Relaxed structures from a DFT study of Ti(CH3CH(CH3)OH)(CH3CH(CH3)O)3N adsorbed on N/Ti-terminated TiN(100)

They can include metastable forms and reference structures, such as a clean host or a free molecule. Learned potentials proposed many of the starting structures, and made any amorphous part.

A slab (C12H29N61O4Ti61), relaxed in rev-vdW-DF2 with the first 60 atoms held:
167
Lattice="12.3329 0 0 -5.8037 10.882 0 0 0 27.5" pbc="T T F"
N 0.01 0 6
Ti 7.627 0.363 6
N 2.912 0.726 6
Ti 10.529 1.088 6
N 5.814 1.451 6
Ti 1.098 1.814 6
N 8.716 2.176 6
Ti 4 2.539 6
N -0.715 2.902 6
Ti 6.902 3.265 6
N 2.186 3.627 6
Ti 9.804 3.99 6
N 5.088 4.353 6
Ti 0.373 4.715 6
N 7.99 5.078 6
Ti 3.275 5.441 6
N -1.441 5.804 6
Ti 6.177 6.167 6
N 1.461 6.529 6
Ti -3.255 6.892 6
N 4.363 7.255 6
Ti -0.353 7.617 6
N 7.265 7.98 6
Ti 2.549 8.343 6
N -2.166 8.706 6
Ti 5.451 9.068 6
N 0.736 9.431 6
Ti -3.98 9.794 6
N 3.637 10.156 6
Ti -1.078 10.519 6
Ti 0.01 0 8.115
N 7.627 0.363 8.115
Ti 2.912 0.726 8.115
N 10.529 1.088 8.115
Ti 5.814 1.451 8.115
N 1.098 1.814 8.115
Ti 8.716 2.176 8.115
N 4 2.539 8.115
Ti -0.715 2.902 8.115
N 6.902 3.265 8.115
Ti 2.186 3.627 8.115
N 9.804 3.99 8.115
Ti 5.088 4.353 8.115
N 0.373 4.715 8.115
Ti 7.99 5.078 8.115
N 3.275 5.441 8.115
Ti -1.441 5.804 8.115
N 6.177 6.167 8.115
Ti 1.461 6.529 8.115
N -3.255 6.892 8.115
Ti 4.363 7.255 8.115
N -0.353 7.617 8.115
Ti 7.265 7.98 8.115
N 2.549 8.343 8.115
Ti -2.166 8.706 8.115
N 5.451 9.068 8.115
Ti 0.736 9.431 8.115
N -3.98 9.794 8.115
Ti 3.637 10.156 8.115
N -1.078 10.519 8.115
Ti 7.631 0.366 10.222
N 2.911 0.724 10.24
Ti 10.526 1.087 10.223
N 5.815 1.456 10.24
Ti 1.107 1.819 10.215
N 8.711 2.18 10.237
Ti 4.009 2.569 10.236
N -0.719 2.903 10.239
Ti 6.895 3.295 10.227
N 2.191 3.633 10.232
Ti 9.78 4.001 10.235
Ti 0.382 4.709 10.22
Ti 3.304 5.444 10.23
N -1.446 5.807 10.244
N 1.465 6.529 10.238
Ti -3.301 6.892 10.225
Ti -0.355 7.62 10.214
Ti 2.575 8.336 10.236
N -2.169 8.701 10.241
Ti 5.471 9.029 10.229
N 0.74 9.431 10.239
Ti -3.994 9.768 10.21
N 3.646 10.153 10.239
Ti -1.081 10.521 10.209
N -5.795 10.881 10.241
N 5.095 4.365 10.284
N 7.985 5.08 10.267
N 4.366 7.252 10.268
N 7.258 7.969 10.276
Ti 6.176 6.168 10.361
Ti 0.007 0.028 12.224
Ti 2.922 0.734 12.22
Ti 5.825 1.424 12.226
Ti 8.718 2.16 12.237
Ti -0.715 2.905 12.225
Ti 2.161 3.628 12.241
Ti -1.422 5.809 12.228
Ti 1.44 6.529 12.221
Ti -2.139 8.71 12.227
Ti 0.738 9.432 12.226
Ti 3.635 10.175 12.237
N 6.897 3.232 12.327
N 3.245 5.439 12.319
N -3.214 6.899 12.329
N 5.445 9.106 12.321
N 7.625 0.359 12.397
N 10.535 1.092 12.39
N 1.098 1.812 12.384
N 3.992 2.508 12.383
N 9.826 3.984 12.365
Ti 5.028 4.253 12.439
N 0.37 4.717 12.396
Ti 8.043 5.041 12.418
Ti 4.299 7.281 12.42
N -0.352 7.621 12.391
N 2.528 8.354 12.371
N -3.959 9.827 12.352
N -1.077 10.516 12.386
N 6.179 6.174 12.464
Ti 7.32 8.073 12.638
N 7.169 7.833 14.44
H 9.423 2.599 14.526
H 2.647 2.853 14.529
O 5.048 4.421 14.457
O 7.878 5.028 14.454
Ti 6.246 6.286 14.466
O 4.378 7.17 14.499
H 2.382 4.648 14.628
H 3.237 9.847 14.569
H 1.747 7.826 14.805
H 7.667 2.457 14.943
H -1.726 4.731 14.854
H 5.004 9.667 14.941
C 2.77 3.759 15.15
C 8.642 2.846 15.27
C 3.983 9.466 15.294
H 4.86 1.895 15.355
C 4.244 3.963 15.519
C 8.565 4.359 15.499
C 3.792 7.964 15.522
C -2.383 4.975 15.707
C 2.321 7.599 15.718
H -2.457 6.071 15.784
H 2.209 6.529 15.948
C 4.843 2.691 16.119
H 2.159 3.607 16.055
H 8.927 2.326 16.199
H 3.809 10.026 16.227
H 4.24 4.746 16.316
H 7.972 4.511 16.421
H 5.873 2.873 16.456
H 4.322 7.724 16.466
H 1.884 8.18 16.546
H -1.907 4.582 16.62
O 6.28 6.169 16.705
H 6.59 8.834 16.728
H 8.126 6.948 16.919
H 4.248 2.333 16.975
H 5.449 6.029 17.196
C 7.213 6.939 17.53
C 6.73 8.366 17.712
H 5.787 8.399 18.282
H 7.483 8.943 18.271
H 7.786 5.172 18.659
C 7.441 6.2 18.838
H 6.511 6.159 19.431
H 8.197 6.721 19.443

A slab (C12H29N61O4Ti61), relaxed in rev-vdW-DF2 with the first 60 atoms held:
167
Lattice="12.3329 0 0 -5.8037 10.882 0 0 0 27.5" pbc="T T F"
N 0.01 0 6
Ti 7.627 0.363 6
N 2.912 0.726 6
Ti 10.529 1.088 6
N 5.814 1.451 6
Ti 1.098 1.814 6
N 8.716 2.176 6
Ti 4 2.539 6
N -0.715 2.902 6
Ti 6.902 3.265 6
N 2.186 3.627 6
Ti 9.804 3.99 6
N 5.088 4.353 6
Ti 0.373 4.715 6
N 7.99 5.078 6
Ti 3.275 5.441 6
N -1.441 5.804 6
Ti 6.177 6.167 6
N 1.461 6.529 6
Ti -3.255 6.892 6
N 4.363 7.255 6
Ti -0.353 7.617 6
N 7.265 7.98 6
Ti 2.549 8.343 6
N -2.166 8.706 6
Ti 5.451 9.068 6
N 0.736 9.431 6
Ti -3.98 9.794 6
N 3.637 10.156 6
Ti -1.078 10.519 6
Ti 0.01 0 8.115
N 7.627 0.363 8.115
Ti 2.912 0.726 8.115
N 10.529 1.088 8.115
Ti 5.814 1.451 8.115
N 1.098 1.814 8.115
Ti 8.716 2.176 8.115
N 4 2.539 8.115
Ti -0.715 2.902 8.115
N 6.902 3.265 8.115
Ti 2.186 3.627 8.115
N 9.804 3.99 8.115
Ti 5.088 4.353 8.115
N 0.373 4.715 8.115
Ti 7.99 5.078 8.115
N 3.275 5.441 8.115
Ti -1.441 5.804 8.115
N 6.177 6.167 8.115
Ti 1.461 6.529 8.115
N -3.255 6.892 8.115
Ti 4.363 7.255 8.115
N -0.353 7.617 8.115
Ti 7.265 7.98 8.115
N 2.549 8.343 8.115
Ti -2.166 8.706 8.115
N 5.451 9.068 8.115
Ti 0.736 9.431 8.115
N -3.98 9.794 8.115
Ti 3.637 10.156 8.115
N -1.078 10.519 8.115
Ti 7.63 0.321 10.229
N 2.914 0.726 10.242
Ti 10.512 1.063 10.234
N 5.816 1.452 10.243
Ti 1.091 1.818 10.214
N 8.712 2.167 10.244
Ti 3.995 2.544 10.22
N -0.717 2.903 10.237
Ti 6.909 3.266 10.221
N 2.186 3.634 10.239
Ti 9.808 3.989 10.219
N 5.085 4.354 10.238
Ti 0.385 4.744 10.234
N 7.991 5.078 10.238
Ti 3.267 5.469 10.233
N -1.433 5.812 10.24
Ti 6.165 6.169 10.227
Ti -3.249 6.883 10.218
Ti -0.315 7.635 10.229
N 7.263 7.982 10.237
N -2.166 8.705 10.242
Ti 5.42 9.064 10.23
Ti -3.985 9.801 10.216
Ti -1.056 10.508 10.207
N -5.8 10.879 10.238
N 1.467 6.537 10.272
N 4.355 7.259 10.258
Ti 2.535 8.347 10.321
N 0.741 9.428 10.273
N 3.631 10.145 10.272
Ti 0.024 0.001 12.23
Ti 2.903 0.732 12.229
Ti 5.806 1.471 12.228
Ti 8.711 2.192 12.238
Ti -0.715 2.901 12.218
Ti 2.193 3.616 12.23
Ti 5.091 4.336 12.232
Ti 7.989 5.08 12.227
Ti -1.458 5.801 12.241
Ti 7.285 7.987 12.222
Ti -2.187 8.705 12.224
N 7.62 0.395 12.331
Ti 4.431 7.207 12.32
N -0.388 7.614 12.318
N 5.486 9.068 12.334
N -1.114 10.542 12.341
N 10.533 1.099 12.365
N 1.094 1.817 12.388
N 3.997 2.538 12.394
N 6.904 3.264 12.393
N 9.804 3.989 12.391
N 0.361 4.701 12.358
N 3.29 5.418 12.352
N 6.2 6.158 12.369
Ti 1.442 6.483 12.41
N -3.253 6.894 12.391
N -3.98 9.799 12.393
Ti 3.662 10.188 12.395
N 2.546 8.335 12.5
Ti 0.651 9.486 12.61
N 0.777 9.409 14.447
O 1.525 6.55 14.48
O 4.539 7.46 14.549
O 3.735 9.93 14.499
H -1.153 5.423 14.575
H 11.539 0.998 14.664
H 9.214 1.888 14.682
H 0.841 3.881 14.697
H 5.746 4.899 14.711
Ti 2.228 8.444 14.698
H 4.66 8.453 14.656
H 3.975 5.022 15.02
H 7.17 6.92 15.024
H -0.94 7.164 15.043
H 7.86 0.874 15.31
C -0.738 6.122 15.33
C 4.973 5.245 15.421
C 11.298 0.385 15.547
C 8.896 1.197 15.487
C 0.764 5.902 15.51
C 4.02 10.867 15.55
C 1.112 4.42 15.619
H 6.147 10.379 15.552
C 5.111 6.733 15.685
H 2.183 4.275 15.818
C 6.552 7.165 15.904
H 6.625 8.245 16.102
H -1.275 5.903 16.267
H 11.535 0.981 16.443
H 8.942 1.768 16.427
H 5.111 4.683 16.356
H 0.551 3.964 16.451
H 1.066 6.389 16.452
H 3.819 10.333 16.495
H 4.488 7.013 16.552
O 2.45 8.353 16.569
H 6.974 6.637 16.773
H -0.141 8.833 16.951
H 1.917 10.128 17.476
C 1.886 9.035 17.675
C 0.42 8.658 17.881
H 0.328 7.598 18.167
H 3.776 9.047 18.75
H -0.025 9.268 18.682
C 2.73 8.748 18.916
H 2.713 7.669 19.137
H 2.347 9.29 19.793

A slab (C12H29N61O4Ti61), relaxed in rev-vdW-DF2 with the first 60 atoms held:
167
Lattice="12.3329 0 0 -5.8037 10.882 0 0 0 27.5" pbc="T T F"
N 0.01 0 6
Ti 7.627 0.363 6
N 2.912 0.726 6
Ti 10.529 1.088 6
N 5.814 1.451 6
Ti 1.098 1.814 6
N 8.716 2.176 6
Ti 4 2.539 6
N -0.715 2.902 6
Ti 6.902 3.265 6
N 2.186 3.627 6
Ti 9.804 3.99 6
N 5.088 4.353 6
Ti 0.373 4.715 6
N 7.99 5.078 6
Ti 3.275 5.441 6
N -1.441 5.804 6
Ti 6.177 6.167 6
N 1.461 6.529 6
Ti -3.255 6.892 6
N 4.363 7.255 6
Ti -0.353 7.617 6
N 7.265 7.98 6
Ti 2.549 8.343 6
N -2.166 8.706 6
Ti 5.451 9.068 6
N 0.736 9.431 6
Ti -3.98 9.794 6
N 3.637 10.156 6
Ti -1.078 10.519 6
Ti 0.01 0 8.115
N 7.627 0.363 8.115
Ti 2.912 0.726 8.115
N 10.529 1.088 8.115
Ti 5.814 1.451 8.115
N 1.098 1.814 8.115
Ti 8.716 2.176 8.115
N 4 2.539 8.115
Ti -0.715 2.902 8.115
N 6.902 3.265 8.115
Ti 2.186 3.627 8.115
N 9.804 3.99 8.115
Ti 5.088 4.353 8.115
N 0.373 4.715 8.115
Ti 7.99 5.078 8.115
N 3.275 5.441 8.115
Ti -1.441 5.804 8.115
N 6.177 6.167 8.115
Ti 1.461 6.529 8.115
N -3.255 6.892 8.115
Ti 4.363 7.255 8.115
N -0.353 7.617 8.115
Ti 7.265 7.98 8.115
N 2.549 8.343 8.115
Ti -2.166 8.706 8.115
N 5.451 9.068 8.115
Ti 0.736 9.431 8.115
N -3.98 9.794 8.115
Ti 3.637 10.156 8.115
N -1.078 10.519 8.115
N 0.009 0.002 10.241
N 2.914 0.724 10.237
Ti 10.492 1.071 10.229
Ti 1.092 1.824 10.219
Ti 4.011 2.536 10.227
N -0.724 2.894 10.24
Ti 6.909 3.236 10.234
N 2.185 3.628 10.237
Ti 9.791 3.962 10.235
N 5.092 4.352 10.239
Ti 0.366 4.715 10.217
N 7.99 5.071 10.239
Ti 3.269 5.439 10.219
N -1.44 5.803 10.24
Ti 6.182 6.163 10.219
N 1.464 6.539 10.245
Ti -3.248 6.886 10.212
N 4.36 7.254 10.243
Ti -0.337 7.642 10.233
N 7.263 7.98 10.242
Ti 2.548 8.386 10.227
N -2.16 8.708 10.241
Ti 5.429 9.08 10.207
Ti -3.976 9.788 10.215
Ti -1.046 10.525 10.228
Ti 7.642 0.359 10.316
N 5.822 1.447 10.258
N 8.709 2.169 10.274
N 0.742 9.441 10.269
N 3.633 10.16 10.272
Ti 0.031 0 12.224
Ti 2.891 0.72 12.221
Ti -0.699 2.905 12.241
Ti 2.187 3.626 12.226
Ti 5.086 4.37 12.232
Ti 7.984 5.089 12.23
Ti -1.441 5.808 12.223
Ti 1.465 6.511 12.232
Ti 4.37 7.237 12.228
Ti 7.274 7.973 12.229
Ti -2.18 8.705 12.227
N 10.564 1.093 12.318
Ti 5.746 1.495 12.319
N 2.558 8.312 12.332
N 5.487 9.047 12.341
N -1.113 10.518 12.333
N 1.097 1.812 12.39
Ti 8.731 2.221 12.415
N 3.978 2.549 12.368
N 6.885 3.288 12.355
N 9.814 4.005 12.359
N 0.373 4.718 12.391
N 3.272 5.443 12.393
N 6.18 6.168 12.393
N -3.25 6.89 12.389
N -0.355 7.608 12.376
Ti 0.724 9.409 12.391
N -3.979 9.789 12.392
N 7.629 0.371 12.504
Ti 3.722 10.111 12.613
N 3.607 10.198 14.448
O 8.647 2.149 14.481
O 0.669 9.615 14.486
H 5.476 0.218 14.642
O 5.618 1.206 14.55
H -0.99 3.25 14.556
Ti 7.942 0.244 14.727
H 4.527 3.822 14.728
H 9.359 4.812 14.698
H -0.229 7.796 14.765
H 2.978 1.91 14.886
H 2.247 7.511 14.939
H 11.116 1.509 15.026
H 6.267 3.586 15.128
C 10.925 2.553 15.312
C 0.368 8.51 15.363
C 9.427 2.788 15.502
C 5.238 3.409 15.467
C 9.094 4.273 15.622
C 5.003 1.924 15.669
C 3.528 1.567 15.778
H 8.028 4.429 15.834
C 1.638 7.798 15.812
H 3.379 0.484 15.896
H -0.863 2.772 16.245
H -1.466 9.355 16.153
H 9.131 2.302 16.448
H 5.077 3.948 16.412
H 9.67 4.72 16.449
H 1.38 6.89 16.381
H 2.264 8.447 16.44
C -0.497 8.987 16.524
O 7.725 0.395 16.582
H 5.551 1.586 16.564
H 3.088 2.062 16.658
H 4.22 10.018 16.971
H 0.002 9.797 17.075
H -0.701 8.158 17.218
H 10.271 0.753 17.67
C 8.235 0.004 17.84
C 3.944 10.676 17.807
H 1.963 9.916 18.115
H 8.261 2.015 18.66
H 4.29 10.228 18.752
C 7.819 1.033 18.892
H 6.725 1.144 18.913
H 8.156 0.73 19.895

A slab (C12H29N61O4Ti61), relaxed in rev-vdW-DF2 with the first 60 atoms held:
167
Lattice="12.3329 0 0 -5.8037 10.882 0 0 0 27.5" pbc="T T F"
N 0.01 0 6
Ti 7.627 0.363 6
N 2.912 0.726 6
Ti 10.529 1.088 6
N 5.814 1.451 6
Ti 1.098 1.814 6
N 8.716 2.176 6
Ti 4 2.539 6
N -0.715 2.902 6
Ti 6.902 3.265 6
N 2.186 3.627 6
Ti 9.804 3.99 6
N 5.088 4.353 6
Ti 0.373 4.715 6
N 7.99 5.078 6
Ti 3.275 5.441 6
N -1.441 5.804 6
Ti 6.177 6.167 6
N 1.461 6.529 6
Ti -3.255 6.892 6
N 4.363 7.255 6
Ti -0.353 7.617 6
N 7.265 7.98 6
Ti 2.549 8.343 6
N -2.166 8.706 6
Ti 5.451 9.068 6
N 0.736 9.431 6
Ti -3.98 9.794 6
N 3.637 10.156 6
Ti -1.078 10.519 6
Ti 0.01 0 8.115
N 7.627 0.363 8.115
Ti 2.912 0.726 8.115
N 10.529 1.088 8.115
Ti 5.814 1.451 8.115
N 1.098 1.814 8.115
Ti 8.716 2.176 8.115
N 4 2.539 8.115
Ti -0.715 2.902 8.115
N 6.902 3.265 8.115
Ti 2.186 3.627 8.115
N 9.804 3.99 8.115
Ti 5.088 4.353 8.115
N 0.373 4.715 8.115
Ti 7.99 5.078 8.115
N 3.275 5.441 8.115
Ti -1.441 5.804 8.115
N 6.177 6.167 8.115
Ti 1.461 6.529 8.115
N -3.255 6.892 8.115
Ti 4.363 7.255 8.115
N -0.353 7.617 8.115
Ti 7.265 7.98 8.115
N 2.549 8.343 8.115
Ti -2.166 8.706 8.115
N 5.451 9.068 8.115
Ti 0.736 9.431 8.115
N -3.98 9.794 8.115
Ti 3.637 10.156 8.115
N -1.078 10.519 8.115
Ti 7.635 0.336 10.233
N 2.917 0.723 10.241
Ti 10.516 1.073 10.23
N 5.818 1.448 10.242
Ti 1.097 1.814 10.212
N 8.713 2.17 10.236
Ti 3.999 2.538 10.218
N -0.713 2.906 10.239
Ti 6.909 3.264 10.219
N 2.189 3.632 10.242
Ti 9.802 3.984 10.216
N 5.082 4.356 10.245
Ti 0.389 4.741 10.209
N 7.986 5.081 10.242
Ti 3.255 5.48 10.227
N -1.439 5.806 10.242
Ti 6.156 6.177 10.233
Ti -3.254 6.891 10.219
Ti -0.31 7.618 10.225
N 7.261 7.982 10.242
N -2.16 8.701 10.241
Ti 5.422 9.059 10.23
Ti -3.979 9.798 10.216
Ti -1.058 10.505 10.233
N -5.798 10.878 10.236
N 1.465 6.536 10.272
N 4.355 7.259 10.269
Ti 2.539 8.333 10.308
N 0.741 9.428 10.272
N 3.629 10.144 10.258
Ti 0.036 0.004 12.223
Ti 2.916 0.725 12.23
Ti 5.813 1.462 12.228
Ti 8.709 2.196 12.234
Ti -0.72 2.891 12.221
Ti 2.191 3.607 12.228
Ti 5.093 4.339 12.231
Ti 7.988 5.081 12.232
Ti -1.461 5.795 12.226
Ti 7.275 7.984 12.227
Ti -2.181 8.702 12.23
N 0.354 4.683 12.336
N 3.281 5.411 12.333
N -0.383 7.604 12.317
N 5.481 9.085 12.335
Ti 3.674 10.223 12.321
N 7.631 0.388 12.351
N 10.544 1.104 12.369
N 1.1 1.815 12.389
N 4.001 2.537 12.391
N 6.9 3.268 12.395
N 9.804 3.99 12.391
N 6.183 6.162 12.376
N -3.257 6.89 12.39
Ti 4.378 7.245 12.392
Ti 0.715 9.449 12.409
N -3.976 9.795 12.393
N -1.09 10.524 12.37
N 2.541 8.345 12.505
Ti 1.414 6.451 12.622
N 1.471 6.565 14.461
O 4.329 7.466 14.486
O 0.8 9.432 14.486
H -1.571 8.142 14.593
O 3.871 10.039 14.556
H 9.493 2.002 14.675
H 6.026 6.343 14.712
H 4.471 9.241 14.664
H -0.898 10.544 14.723
H 4.103 4.81 14.834
Ti 2.3 8.079 14.784
H 11.703 0.962 14.946
H 8.008 1.028 14.996
C 5.157 6.639 15.329
C -0.329 9.795 15.304
C 8.989 1.326 15.39
C -1.24 8.595 15.544
C 9.846 0.102 15.664
C 4.431 5.361 15.731
C 11.316 0.446 15.84
H 6.12 10.43 16.026
H -0.713 7.8 16.087
H 6.372 8.237 16.14
H -2.133 8.897 16.114
H 8.839 1.892 16.321
H 5.1 4.711 16.318
H 3.525 5.569 16.315
H 6.457 0.502 16.414
C 5.691 7.45 16.505
O 2.484 8.223 16.637
C 0.112 10.447 16.608
H 3.659 10.458 16.555
H 11.442 1.121 16.7
H 0.926 6.145 17.114
H 4.876 7.923 17.067
H 6.268 6.806 17.187
H 0.769 9.778 17.175
H -0.771 10.69 17.22
H 3.221 6.803 17.923
C 2.395 7.542 17.875
C 1.084 6.772 18.005
H 0.234 7.465 18.102
H 1.104 6.128 18.897
H 3.561 9.061 18.908
C 2.605 8.529 19.024
H 1.796 9.275 19.053
H 2.619 8.001 19.99
